Relaxed structures from a DFT study of C at the (21-31) twin boundary in hcp Ru

They can include metastable forms and reference structures, such as a clean host or a free molecule. Learned potentials proposed many of the starting structures, and made any amorphous part.

A periodic cell (CRu168), relaxed in r2SCAN with the first 24 atoms held:
169
Lattice="8.6692 6.1701 0 -6.474 6.1701 0 0 0 24.8674" pbc="T T T"
Ru -2.416 6.273 0.571
Ru 2.632 6.273 0.571
Ru 7.68 6.273 0.571
Ru -1.919 2.56 0.914
Ru 3.129 2.56 0.914
Ru 1.702 8.73 0.914
Ru -0.534 4.715 1.592
Ru 4.514 4.715 1.592
Ru 3.087 10.885 1.592
Ru 0.551 2.303 1.689
Ru -0.875 8.473 1.689
Ru 4.173 8.473 1.689
Ru -2.361 2.955 23.524
Ru 2.687 2.955 23.524
Ru -3.431 5.287 23.465
Ru 1.617 5.287 23.465
Ru 6.665 5.287 23.465
Ru 1.261 9.125 23.524
Ru 0.234 3.251 24.295
Ru -1.192 9.421 24.295
Ru 3.856 9.421 24.295
Ru -5.105 6.892 24.648
Ru -0.057 6.892 24.648
Ru 4.99 6.892 24.648
Ru -3.016 4.408 2.397
Ru 2.031 4.407 2.397
Ru 0.605 10.577 2.397
Ru -4.116 6.787 2.508
Ru 0.932 6.788 2.508
Ru 5.978 6.788 2.506
Ru -0.16 0.355 3.249
Ru -1.586 6.525 3.255
Ru 3.461 6.525 3.255
Ru -1.246 2.748 3.471
Ru 3.804 2.748 3.474
Ru 2.377 8.918 3.475
Ru 1.277 2.454 4.154
Ru -4.863 4.856 4.244
Ru 5.233 4.856 4.249
Ru -0.149 8.622 4.157
Ru 4.897 8.623 4.153
Ru 0.188 4.858 4.251
Ru -2.338 4.565 4.986
Ru 2.71 4.569 4.985
Ru 1.284 10.735 4.987
Ru -3.403 6.962 5.127
Ru 1.643 6.963 5.132
Ru 6.688 6.961 5.121
Ru 0.546 0.496 5.841
Ru 4.164 6.668 5.845
Ru -0.879 6.673 5.851
Ru -0.531 2.917 6.009
Ru -1.957 9.093 6.011
Ru 3.092 9.091 6.016
Ru 2.001 2.61 6.72
Ru 0.572 8.78 6.726
Ru 5.62 8.776 6.729
Ru -4.125 5.019 6.879
Ru 0.916 5.028 6.874
Ru 5.964 5.025 6.868
Ru -1.603 4.732 7.601
Ru 3.44 4.74 7.62
Ru 2.019 10.909 7.616
Ru -2.657 7.131 7.748
Ru 7.433 7.13 7.728
Ru 2.383 7.132 7.752
Ru -5.184 6.834 8.421
Ru -0.143 6.828 8.482
Ru 4.897 6.835 8.457
Ru 0.181 3.081 8.584
Ru -1.243 9.241 8.592
Ru 3.815 9.253 8.602
Ru -2.314 2.775 9.266
Ru 2.731 2.793 9.273
Ru 1.315 8.96 9.275
Ru -3.446 5.165 9.477
Ru 1.614 5.17 9.524
Ru 6.655 5.153 9.502
Ru -0.907 4.881 10.239
Ru -0.541 1.048 10.259
Ru 4.113 4.886 10.252
Ru -1.98 7.306 10.313
Ru 2.72 11.039 10.26
Ru 3.091 7.292 10.358
Ru 5.592 7.003 10.978
Ru -4.532 7.059 10.952
Ru 0.598 7.083 11.014
Ru 0.94 3.208 11.08
Ru -0.5 9.397 11.092
Ru 4.606 9.367 11.122
Ru -1.554 2.66 11.905
Ru 3.384 2.887 11.877
Ru 1.951 9.116 11.857
C -1.548 4.618 12.143
Ru 2.258 5.441 12.21
Ru 7.262 5.478 12.204
Ru -2.999 5.86 12.451
Ru -0.362 6.056 12.984
Ru 4.614 6.069 13.015
Ru -5.547 6.077 13.057
Ru 4.131 9.825 13.342
Ru 0.563 3.594 13.371
Ru -0.919 9.791 13.366
Ru 2.736 7.655 14.027
Ru -0.875 1.468 14.117
Ru -1.968 3.906 14.114
Ru 3.096 3.889 14.141
Ru -2.274 7.683 14.107
Ru 1.662 10.073 14.121
Ru 5.222 7.957 14.838
Ru 1.611 1.767 14.87
Ru 0.188 7.965 14.882
Ru -3.789 5.574 15.004
Ru 1.284 5.57 14.962
Ru 6.319 5.572 14.96
Ru -1.242 5.832 15.727
Ru 3.793 5.837 15.708
Ru 2.36 11.992 15.737
Ru -0.184 3.43 15.919
Ru -1.593 9.618 15.949
Ru 3.457 9.606 15.92
Ru -2.7 3.733 16.608
Ru 2.352 3.73 16.611
Ru 0.931 9.894 16.602
Ru -3.024 7.499 16.725
Ru 2.025 7.492 16.712
Ru 7.057 7.492 16.723
Ru 0.92 1.615 17.448
Ru -0.5 7.781 17.448
Ru 4.541 7.786 17.44
Ru -4.491 5.386 17.61
Ru 0.562 5.385 17.593
Ru 5.61 5.392 17.591
Ru -1.96 5.676 18.307
Ru 3.086 5.675 18.305
Ru 1.657 11.844 18.315
Ru -0.886 3.255 18.47
Ru 4.161 3.256 18.476
Ru 2.735 9.425 18.468
Ru -3.416 3.563 19.181
Ru 1.629 3.565 19.182
Ru 0.205 9.737 19.181
Ru -3.761 7.317 19.336
Ru 1.288 7.316 19.328
Ru 6.332 7.316 19.332
Ru 0.184 1.428 20.079
Ru -1.241 7.598 20.08
Ru 3.807 7.598 20.077
Ru -5.234 5.206 20.209
Ru -0.186 5.206 20.207
Ru 4.862 5.207 20.208
Ru -2.701 5.498 20.924
Ru 2.347 5.499 20.922
Ru 7.393 5.498 20.925
Ru -1.614 3.083 21.043
Ru 3.434 3.082 21.044
Ru 2.007 9.251 21.041
Ru 0.882 3.376 21.726
Ru -0.543 9.547 21.724
Ru 4.503 9.546 21.727
Ru -4.457 7.165 21.977
Ru 0.592 7.166 21.976
Ru 5.639 7.166 21.976
Ru -0.499 1.279 22.706
Ru -1.925 7.448 22.706
Ru 3.122 7.449 22.703
Ru -0.887 5.063 22.804
Ru 4.16 5.063 22.804
Ru 2.734 11.234 22.806

A periodic cell (CRu168), relaxed in r2SCAN with the first 24 atoms held:
169
Lattice="8.6692 6.1701 0 -6.474 6.1701 0 0 0 24.8674" pbc="T T T"
Ru -2.416 6.273 0.571
Ru 2.632 6.273 0.571
Ru 7.68 6.273 0.571
Ru -1.919 2.56 0.914
Ru 3.129 2.56 0.914
Ru 1.702 8.73 0.914
Ru -0.534 4.715 1.592
Ru 4.514 4.715 1.592
Ru 3.087 10.885 1.592
Ru 0.551 2.303 1.689
Ru -0.875 8.473 1.689
Ru 4.173 8.473 1.689
Ru -2.361 2.955 23.524
Ru 2.687 2.955 23.524
Ru -3.431 5.287 23.465
Ru 1.617 5.287 23.465
Ru 6.665 5.287 23.465
Ru 1.261 9.125 23.524
Ru 0.234 3.251 24.295
Ru -1.192 9.421 24.295
Ru 3.856 9.421 24.295
Ru -5.105 6.892 24.648
Ru -0.057 6.892 24.648
Ru 4.99 6.892 24.648
Ru -3.017 4.409 2.396
Ru 2.033 4.409 2.396
Ru 0.606 10.58 2.399
Ru -4.115 6.789 2.506
Ru 0.934 6.79 2.507
Ru 5.981 6.79 2.507
Ru -1.585 6.529 3.25
Ru -0.158 0.357 3.255
Ru 3.464 6.528 3.255
Ru -1.243 2.752 3.47
Ru 3.808 2.753 3.473
Ru 2.381 8.924 3.473
Ru 1.281 2.457 4.152
Ru 0.189 4.862 4.243
Ru -0.144 8.629 4.154
Ru 4.901 8.627 4.153
Ru -4.859 4.862 4.25
Ru 5.237 4.862 4.252
Ru -2.335 4.571 4.982
Ru 2.714 4.572 4.986
Ru 1.288 10.743 4.988
Ru -3.398 6.968 5.126
Ru 1.649 6.969 5.129
Ru 6.695 6.968 5.131
Ru -0.873 6.677 5.843
Ru 0.55 0.506 5.85
Ru 4.171 6.677 5.851
Ru -0.526 2.921 6.002
Ru -1.949 9.097 6.012
Ru 3.097 9.1 6.012
Ru 2.01 2.61 6.717
Ru 0.581 8.786 6.724
Ru 5.626 8.787 6.723
Ru -4.128 5.032 6.871
Ru 0.92 5.033 6.864
Ru 5.973 5.033 6.872
Ru -1.605 4.743 7.587
Ru 3.455 4.746 7.612
Ru 2.023 10.919 7.624
Ru -2.659 7.137 7.744
Ru 2.396 7.142 7.75
Ru 7.437 7.139 7.75
Ru -0.139 6.85 8.448
Ru -5.187 6.842 8.462
Ru 4.913 6.846 8.466
Ru 0.203 3.083 8.561
Ru -1.221 9.259 8.588
Ru 3.824 9.267 8.593
Ru -2.301 2.8 9.272
Ru 2.754 2.787 9.263
Ru 1.327 8.962 9.28
Ru -3.443 5.179 9.519
Ru 1.655 5.162 9.456
Ru 6.66 5.172 9.521
Ru -0.934 4.891 10.185
Ru 4.139 4.895 10.246
Ru -0.525 1.108 10.349
Ru -1.967 7.283 10.342
Ru 3.112 7.286 10.343
Ru 2.693 11.064 10.256
Ru 0.945 3.195 11.032
Ru -4.463 7.042 11.03
Ru 0.6 7.071 10.979
Ru 5.64 7.058 11.022
Ru -0.488 9.385 11.098
Ru 4.568 9.39 11.091
C 0.336 5.087 11.739
Ru -1.647 2.908 11.86
Ru 3.399 2.904 11.862
Ru 1.965 9.088 11.858
Ru -2.823 5.445 12.235
Ru 2.305 5.425 12.168
Ru 7.307 5.451 12.212
Ru -5.485 6.075 13.012
Ru 4.664 6.102 13.029
Ru -0.489 6.111 13.186
Ru 0.474 3.621 13.387
Ru -0.942 9.79 13.353
Ru 4.107 9.787 13.353
Ru -0.898 1.474 14.043
Ru 2.715 7.621 14.034
Ru -2.002 3.877 14.132
Ru 3.067 3.892 14.132
Ru -2.345 7.674 14.083
Ru 1.638 10.035 14.129
Ru 1.574 1.769 14.855
Ru 5.196 7.94 14.858
Ru 0.159 7.964 14.883
Ru -3.799 5.563 14.959
Ru 1.259 5.562 15.035
Ru 6.306 5.556 14.965
Ru -1.292 5.826 15.737
Ru 3.776 5.824 15.715
Ru 2.345 11.989 15.706
Ru -0.193 3.424 15.924
Ru -1.618 9.602 15.933
Ru 3.429 9.596 15.926
Ru -2.712 3.721 16.61
Ru 2.338 3.717 16.611
Ru 0.915 9.894 16.619
Ru -3.052 7.487 16.719
Ru 2.009 7.49 16.722
Ru 7.049 7.484 16.708
Ru 0.901 1.606 17.445
Ru -0.526 7.778 17.449
Ru 4.526 7.777 17.445
Ru -4.507 5.379 17.588
Ru 0.541 5.375 17.593
Ru 5.593 5.384 17.588
Ru -1.983 5.667 18.32
Ru 3.071 5.668 18.308
Ru 1.644 11.839 18.304
Ru -0.903 3.249 18.476
Ru 4.146 3.249 18.473
Ru 2.723 9.422 18.474
Ru -3.432 3.557 19.181
Ru 1.615 3.559 19.182
Ru 0.191 9.731 19.181
Ru -3.776 7.312 19.335
Ru 1.273 7.31 19.331
Ru 6.322 7.312 19.329
Ru 0.174 1.424 20.079
Ru -1.252 7.594 20.081
Ru 3.796 7.593 20.079
Ru -5.244 5.203 20.206
Ru -0.197 5.203 20.213
Ru 4.852 5.202 20.207
Ru -2.711 5.496 20.925
Ru 2.338 5.495 20.923
Ru 7.386 5.496 20.922
Ru -1.623 3.079 21.04
Ru 3.425 3.079 21.042
Ru 1.998 9.249 21.041
Ru 0.876 3.373 21.726
Ru -0.55 9.544 21.726
Ru 4.497 9.544 21.725
Ru -4.462 7.164 21.977
Ru 0.585 7.164 21.977
Ru 5.633 7.163 21.976
Ru -0.503 1.278 22.705
Ru -1.93 7.448 22.706
Ru 3.118 7.448 22.704
Ru -0.891 5.062 22.806
Ru 4.158 5.063 22.804
Ru 2.731 11.232 22.804

A periodic cell (CRu168), relaxed in r2SCAN with the first 24 atoms held:
169
Lattice="8.6692 6.1701 0 -6.474 6.1701 0 0 0 24.8674" pbc="T T T"
Ru -2.416 6.273 0.571
Ru 2.632 6.273 0.571
Ru 7.68 6.273 0.571
Ru -1.919 2.56 0.914
Ru 3.129 2.56 0.914
Ru 1.702 8.73 0.914
Ru -0.534 4.715 1.592
Ru 4.514 4.715 1.592
Ru 3.087 10.885 1.592
Ru 0.551 2.303 1.689
Ru -0.875 8.473 1.689
Ru 4.173 8.473 1.689
Ru -2.361 2.955 23.524
Ru 2.687 2.955 23.524
Ru -3.431 5.287 23.465
Ru 1.617 5.287 23.465
Ru 6.665 5.287 23.465
Ru 1.261 9.125 23.524
Ru 0.234 3.251 24.295
Ru -1.192 9.421 24.295
Ru 3.856 9.421 24.295
Ru -5.105 6.892 24.648
Ru -0.057 6.892 24.648
Ru 4.99 6.892 24.648
Ru -3.015 4.409 2.397
Ru 2.033 4.409 2.395
Ru 0.607 10.579 2.397
Ru -4.114 6.79 2.507
Ru 0.934 6.79 2.506
Ru 5.983 6.79 2.507
Ru -0.156 0.357 3.255
Ru -1.583 6.528 3.254
Ru 3.465 6.528 3.254
Ru -1.24 2.753 3.473
Ru 3.807 2.753 3.471
Ru 2.382 8.924 3.473
Ru 1.282 2.457 4.154
Ru 0.19 4.861 4.245
Ru 5.239 4.862 4.25
Ru -0.144 8.628 4.154
Ru 4.904 8.629 4.153
Ru -4.857 4.863 4.251
Ru -2.332 4.572 4.985
Ru 2.716 4.572 4.979
Ru 1.29 10.743 4.985
Ru -3.398 6.967 5.128
Ru 1.65 6.967 5.125
Ru 6.697 6.969 5.129
Ru 0.552 0.507 5.849
Ru -0.875 6.676 5.846
Ru 4.174 6.677 5.846
Ru -0.524 2.927 6.012
Ru -1.949 9.096 6.01
Ru 3.099 9.1 6.011
Ru 2.008 2.613 6.721
Ru 0.585 8.785 6.722
Ru 5.63 8.787 6.722
Ru -4.121 5.034 6.871
Ru 0.925 5.033 6.86
Ru 5.977 5.032 6.867
Ru -1.596 4.749 7.618
Ru 3.457 4.743 7.605
Ru 2.026 10.918 7.62
Ru -2.654 7.14 7.746
Ru 2.396 7.141 7.746
Ru 7.445 7.14 7.745
Ru -5.181 6.844 8.466
Ru -0.135 6.85 8.45
Ru 4.915 6.847 8.455
Ru 0.205 3.089 8.59
Ru -1.216 9.258 8.579
Ru 3.827 9.264 8.588
Ru -2.29 2.799 9.267
Ru 2.756 2.797 9.271
Ru 1.329 8.964 9.276
Ru -3.427 5.172 9.521
Ru 1.606 5.176 9.451
Ru 6.674 5.175 9.513
Ru -0.91 4.889 10.242
Ru 4.138 4.893 10.203
Ru 2.712 11.064 10.247
Ru -0.518 1.108 10.337
Ru -1.94 7.271 10.327
Ru 3.106 7.287 10.325
Ru 0.601 7.03 11.015
Ru -4.452 7.053 11.017
Ru 5.65 7.064 10.988
Ru 0.964 3.222 11.091
Ru -0.478 9.389 11.079
Ru 4.569 9.39 11.091
Ru -1.644 2.926 11.841
Ru 3.441 2.887 11.837
Ru 1.973 9.108 11.856
Ru 2.328 5.377 12.057
Ru -2.767 5.463 12.198
Ru 7.312 5.459 12.185
Ru -5.488 6.106 12.994
Ru -0.434 6.103 12.99
Ru 4.731 6.122 12.995
Ru 0.452 3.596 13.336
Ru 4.105 9.828 13.347
Ru -0.923 9.76 13.355
C 2.887 5.817 13.885
Ru -0.906 1.471 14.037
Ru -2.318 7.609 14.036
Ru 3.042 3.794 14.124
Ru -1.993 3.881 14.119
Ru 2.74 7.774 14.065
Ru 1.616 10.093 14.121
Ru 1.568 1.774 14.847
Ru 0.136 7.953 14.868
Ru 5.239 7.966 14.868
Ru 1.18 5.541 15.022
Ru -3.806 5.563 14.958
Ru 6.31 5.561 14.983
Ru -1.311 5.818 15.722
Ru 2.34 11.992 15.72
Ru 3.787 5.821 15.764
Ru -0.194 3.436 15.928
Ru -1.615 9.581 15.937
Ru 3.425 9.591 15.913
Ru -2.716 3.718 16.609
Ru 2.334 3.7 16.634
Ru 0.907 9.891 16.61
Ru -3.05 7.483 16.714
Ru 1.987 7.501 16.748
Ru 7.052 7.483 16.719
Ru 0.902 1.605 17.442
Ru 4.523 7.765 17.435
Ru -0.53 7.775 17.454
Ru -4.504 5.382 17.59
Ru 0.542 5.378 17.583
Ru 5.603 5.372 17.595
Ru -1.979 5.671 18.307
Ru 3.07 5.666 18.308
Ru 1.647 11.838 18.309
Ru -0.904 3.25 18.471
Ru 4.149 3.245 18.479
Ru 2.728 9.42 18.468
Ru -3.429 3.564 19.183
Ru 1.615 3.559 19.184
Ru 0.192 9.728 19.183
Ru -3.776 7.31 19.331
Ru 1.273 7.309 19.334
Ru 6.32 7.312 19.327
Ru 0.174 1.423 20.079
Ru -1.252 7.593 20.082
Ru 3.798 7.593 20.078
Ru -5.244 5.202 20.208
Ru -0.197 5.202 20.212
Ru 4.85 5.2 20.209
Ru -2.711 5.493 20.924
Ru 2.335 5.494 20.927
Ru 7.385 5.496 20.922
Ru -1.624 3.079 21.04
Ru 3.424 3.079 21.043
Ru 2 9.247 21.04
Ru 0.875 3.373 21.727
Ru -0.55 9.543 21.727
Ru 4.498 9.544 21.724
Ru -4.462 7.164 21.976
Ru 0.585 7.163 21.978
Ru 5.633 7.164 21.976
Ru -0.504 1.278 22.704
Ru -1.929 7.448 22.707
Ru 3.119 7.447 22.706
Ru -0.891 5.062 22.805
Ru 4.158 5.063 22.805
Ru 2.731 11.232 22.804

A periodic cell (CRu168), relaxed in r2SCAN with the first 24 atoms held:
169
Lattice="8.6692 6.1701 0 -6.474 6.1701 0 0 0 24.8674" pbc="T T T"
Ru -2.416 6.273 0.571
Ru 2.632 6.273 0.571
Ru 7.68 6.273 0.571
Ru -1.919 2.56 0.914
Ru 3.129 2.56 0.914
Ru 1.702 8.73 0.914
Ru -0.534 4.715 1.592
Ru 4.514 4.715 1.592
Ru 3.087 10.885 1.592
Ru 0.551 2.303 1.689
Ru -0.875 8.473 1.689
Ru 4.173 8.473 1.689
Ru -2.361 2.955 23.524
Ru 2.687 2.955 23.524
Ru -3.431 5.287 23.465
Ru 1.617 5.287 23.465
Ru 6.665 5.287 23.465
Ru 1.261 9.125 23.524
Ru 0.234 3.251 24.295
Ru -1.192 9.421 24.295
Ru 3.856 9.421 24.295
Ru -5.105 6.892 24.648
Ru -0.057 6.892 24.648
Ru 4.99 6.892 24.648
Ru -3.015 4.403 2.398
Ru 2.033 4.403 2.397
Ru 0.606 10.573 2.398
Ru -4.116 6.784 2.505
Ru 0.933 6.784 2.509
Ru 5.981 6.784 2.507
Ru -0.158 0.35 3.256
Ru -1.584 6.519 3.251
Ru 3.465 6.519 3.256
Ru -1.243 2.741 3.476
Ru 3.805 2.741 3.473
Ru 2.38 8.911 3.475
Ru 1.278 2.444 4.155
Ru -4.859 4.847 4.25
Ru 0.188 4.847 4.245
Ru -0.146 8.615 4.155
Ru 4.902 8.614 4.157
Ru 5.239 4.85 4.251
Ru -2.334 4.555 4.989
Ru 2.713 4.556 4.984
Ru 1.288 10.729 4.987
Ru 1.649 6.95 5.128
Ru -3.403 6.951 5.122
Ru 6.694 6.953 5.132
Ru 0.547 0.489 5.847
Ru -0.874 6.652 5.84
Ru 4.173 6.659 5.851
Ru -0.525 2.909 6.018
Ru -1.952 9.076 6.008
Ru 3.098 9.08 6.012
Ru 2.002 2.59 6.73
Ru 0.583 8.764 6.72
Ru 5.625 8.767 6.726
Ru -4.125 5.011 6.87
Ru 0.931 5.007 6.883
Ru 5.972 5.013 6.873
Ru -1.598 4.719 7.622
Ru 3.459 4.716 7.606
Ru 2.023 10.898 7.618
Ru -2.658 7.111 7.727
Ru 2.39 7.116 7.755
Ru 7.439 7.118 7.75
Ru -0.134 6.818 8.43
Ru -5.195 6.815 8.462
Ru 4.914 6.815 8.482
Ru 0.194 3.061 8.61
Ru -1.223 9.224 8.579
Ru 3.814 9.225 8.596
Ru -2.302 2.762 9.283
Ru 2.752 2.751 9.253
Ru 1.317 8.953 9.272
Ru -3.437 5.13 9.509
Ru 1.605 5.145 9.478
Ru 6.696 5.155 9.521
Ru 4.145 4.863 10.18
Ru -0.909 4.856 10.254
Ru -1.956 7.201 10.258
Ru 3.078 7.293 10.32
Ru 2.7 11.034 10.264
Ru -0.532 1.088 10.359
Ru -4.485 6.99 10.985
Ru 5.622 7.033 11.025
Ru 0.508 7.074 10.961
Ru 0.982 3.191 11.137
Ru -0.484 9.375 11.094
Ru 4.554 9.366 11.104
C 2.692 4.401 11.454
Ru 3.491 2.69 11.893
Ru -1.661 2.92 11.864
Ru 1.961 9.046 11.884
Ru 7.295 5.433 12.205
Ru -2.832 5.458 12.202
Ru 2.001 5.859 12.478
Ru -5.503 6.084 13.009
Ru 4.627 6.133 13.049
Ru -0.527 6.11 13.062
Ru 0.468 3.686 13.367
Ru -0.929 9.833 13.357
Ru 4.103 9.813 13.363
Ru -0.896 1.496 14.034
Ru -1.989 3.909 14.126
Ru 3.061 3.955 14.089
Ru -2.329 7.685 14.108
Ru 2.769 7.711 14.13
Ru 1.639 10.073 14.14
Ru 1.582 1.803 14.84
Ru 0.162 7.968 14.857
Ru 5.229 7.97 14.871
Ru -3.792 5.592 14.954
Ru 1.24 5.598 15.001
Ru 6.309 5.591 14.971
Ru -1.283 5.844 15.73
Ru 3.785 5.848 15.731
Ru 2.353 12.021 15.71
Ru -0.182 3.452 15.92
Ru -1.622 9.621 15.906
Ru 3.443 9.633 15.942
Ru -2.703 3.748 16.608
Ru 2.341 3.749 16.58
Ru 0.909 9.92 16.609
Ru -3.054 7.509 16.721
Ru 2.006 7.516 16.727
Ru 7.057 7.511 16.712
Ru 0.907 1.633 17.438
Ru -0.523 7.802 17.44
Ru 4.532 7.799 17.448
Ru -4.497 5.408 17.591
Ru 0.545 5.4 17.607
Ru 5.596 5.402 17.595
Ru -1.975 5.688 18.314
Ru 3.074 5.691 18.309
Ru 1.649 11.859 18.304
Ru -0.897 3.269 18.471
Ru 4.148 3.27 18.463
Ru 2.724 9.441 18.475
Ru -3.427 3.579 19.18
Ru 1.621 3.575 19.177
Ru 0.192 9.747 19.18
Ru -3.773 7.329 19.33
Ru 1.274 7.329 19.334
Ru 6.325 7.327 19.328
Ru 0.178 1.438 20.076
Ru -1.251 7.609 20.076
Ru 3.797 7.607 20.078
Ru -5.241 5.217 20.207
Ru -0.193 5.216 20.208
Ru 4.854 5.215 20.207
Ru -2.708 5.507 20.923
Ru 2.34 5.507 20.922
Ru 7.388 5.507 20.921
Ru -1.621 3.09 21.041
Ru 3.427 3.092 21.039
Ru 2.001 9.261 21.042
Ru 0.879 3.382 21.725
Ru -0.548 9.553 21.725
Ru 4.5 9.553 21.724
Ru -4.461 7.171 21.976
Ru 0.586 7.17 21.976
Ru 5.635 7.17 21.975
Ru -0.503 1.283 22.702
Ru -1.928 7.453 22.703
Ru 3.12 7.452 22.703
Ru -0.89 5.067 22.806
Ru 4.159 5.066 22.804
Ru 2.732 11.237 22.803

A periodic cell (CRu168), relaxed in r2SCAN with the first 24 atoms held:
169
Lattice="8.6692 6.1701 0 -6.474 6.1701 0 0 0 24.8674" pbc="T T T"
Ru -2.416 6.273 0.571
Ru 2.632 6.273 0.571
Ru 7.68 6.273 0.571
Ru -1.919 2.56 0.914
Ru 3.129 2.56 0.914
Ru 1.702 8.73 0.914
Ru -0.534 4.715 1.592
Ru 4.514 4.715 1.592
Ru 3.087 10.885 1.592
Ru 0.551 2.303 1.689
Ru -0.875 8.473 1.689
Ru 4.173 8.473 1.689
Ru -2.361 2.955 23.524
Ru 2.687 2.955 23.524
Ru -3.431 5.287 23.465
Ru 1.617 5.287 23.465
Ru 6.665 5.287 23.465
Ru 1.261 9.125 23.524
Ru 0.234 3.251 24.295
Ru -1.192 9.421 24.295
Ru 3.856 9.421 24.295
Ru -5.105 6.892 24.648
Ru -0.057 6.892 24.648
Ru 4.99 6.892 24.648
Ru -3.023 4.416 2.393
Ru 2.026 4.417 2.394
Ru 0.599 10.586 2.394
Ru -4.124 6.794 2.503
Ru 0.925 6.795 2.505
Ru 5.973 6.796 2.506
Ru -1.597 6.537 3.247
Ru -0.172 0.368 3.252
Ru 3.451 6.538 3.253
Ru -1.256 2.764 3.467
Ru 3.793 2.765 3.468
Ru 2.367 8.934 3.47
Ru 1.262 2.472 4.149
Ru -4.878 4.875 4.244
Ru 0.171 4.876 4.246
Ru 5.221 4.876 4.249
Ru -0.163 8.643 4.153
Ru 4.884 8.642 4.153
Ru -2.357 4.587 4.976
Ru 2.693 4.59 4.983
Ru 1.266 10.759 4.981
Ru -3.423 6.984 5.119
Ru 1.626 6.988 5.129
Ru 6.672 6.984 5.128
Ru 0.522 0.524 5.844
Ru -0.898 6.697 5.837
Ru 4.146 6.7 5.847
Ru -0.556 2.949 6.004
Ru -1.977 9.12 6.007
Ru 3.069 9.119 6.01
Ru 1.971 2.642 6.709
Ru 0.552 8.813 6.723
Ru 5.597 8.808 6.724
Ru -4.162 5.056 6.867
Ru 0.895 5.056 6.865
Ru 5.943 5.063 6.864
Ru -1.64 4.776 7.606
Ru 3.418 4.779 7.615
Ru 1.986 10.944 7.614
Ru -2.696 7.172 7.71
Ru 2.362 7.17 7.743
Ru 7.4 7.165 7.748
Ru -0.163 6.878 8.433
Ru -5.233 6.877 8.453
Ru 4.87 6.868 8.464
Ru 0.166 3.1 8.554
Ru -1.272 9.284 8.585
Ru 3.778 9.286 8.587
Ru -2.342 2.84 9.27
Ru 2.666 2.855 9.251
Ru 1.275 8.991 9.286
Ru -3.503 5.211 9.477
Ru 1.59 5.212 9.504
Ru 6.619 5.212 9.517
Ru -0.961 4.898 10.172
Ru -2.056 7.399 10.235
Ru 2.662 11.098 10.25
Ru -0.579 1.139 10.338
Ru 4.076 4.933 10.269
Ru 3.066 7.312 10.342
Ru -4.55 7.087 11.019
Ru 0.57 7.118 11.013
Ru 5.587 7.078 11.027
Ru 0.868 3.258 11.062
Ru 4.531 9.439 11.067
Ru -0.532 9.461 11.081
C -1.214 6.326 11.616
Ru -1.697 2.919 11.878
Ru 3.317 2.955 11.878
Ru 1.952 9.121 11.86
Ru 2.225 5.496 12.237
Ru 7.289 5.476 12.225
Ru -2.887 5.455 12.263
Ru -5.46 6.019 13.027
Ru 4.63 6.036 13.021
Ru -0.381 5.905 13.265
Ru 0.603 3.506 13.371
Ru -0.881 9.74 13.363
Ru 4.152 9.703 13.374
Ru -0.865 1.428 14.048
Ru 2.748 7.594 14.045
Ru -1.909 3.835 14.145
Ru 3.131 3.867 14.146
Ru -2.294 7.63 14.096
Ru 1.684 10.015 14.133
Ru 1.628 1.714 14.876
Ru -3.755 5.502 14.948
Ru 0.199 7.89 14.88
Ru 5.243 7.895 14.86
Ru 6.345 5.521 14.956
Ru 1.368 5.496 15.055
Ru -1.233 5.791 15.734
Ru 3.841 5.795 15.727
Ru 2.389 11.956 15.707
Ru -0.14 3.386 15.945
Ru -1.568 9.56 15.938
Ru 3.468 9.565 15.939
Ru -2.671 3.688 16.61
Ru 2.384 3.674 16.627
Ru 0.95 9.858 16.618
Ru -3.008 7.445 16.725
Ru 2.05 7.458 16.723
Ru 7.088 7.452 16.711
Ru 0.941 1.572 17.458
Ru -0.482 7.74 17.456
Ru 4.567 7.749 17.452
Ru -4.467 5.346 17.594
Ru 0.583 5.343 17.609
Ru 5.634 5.352 17.6
Ru -1.951 5.639 18.33
Ru 3.107 5.642 18.316
Ru 1.676 11.812 18.31
Ru -0.871 3.224 18.475
Ru 4.183 3.22 18.478
Ru 2.753 9.396 18.478
Ru -3.402 3.535 19.185
Ru 1.647 3.533 19.189
Ru 0.222 9.705 19.185
Ru -3.745 7.29 19.338
Ru 1.303 7.289 19.337
Ru 6.35 7.29 19.333
Ru 0.198 1.405 20.082
Ru -1.227 7.573 20.085
Ru 3.82 7.575 20.082
Ru -5.222 5.185 20.208
Ru -0.173 5.183 20.217
Ru 4.876 5.183 20.21
Ru -2.692 5.481 20.928
Ru 2.358 5.48 20.926
Ru 7.405 5.481 20.925
Ru -1.605 3.063 21.046
Ru 3.445 3.062 21.047
Ru 2.017 9.233 21.045
Ru 0.889 3.361 21.729
Ru -0.536 9.533 21.728
Ru 4.511 9.534 21.727
Ru -4.451 7.154 21.979
Ru 0.599 7.154 21.978
Ru 5.646 7.155 21.977
Ru -0.495 1.271 22.71
Ru -1.921 7.441 22.712
Ru 3.127 7.441 22.71
Ru -0.885 5.055 22.808
Ru 4.164 5.056 22.806
Ru 2.737 11.226 22.805
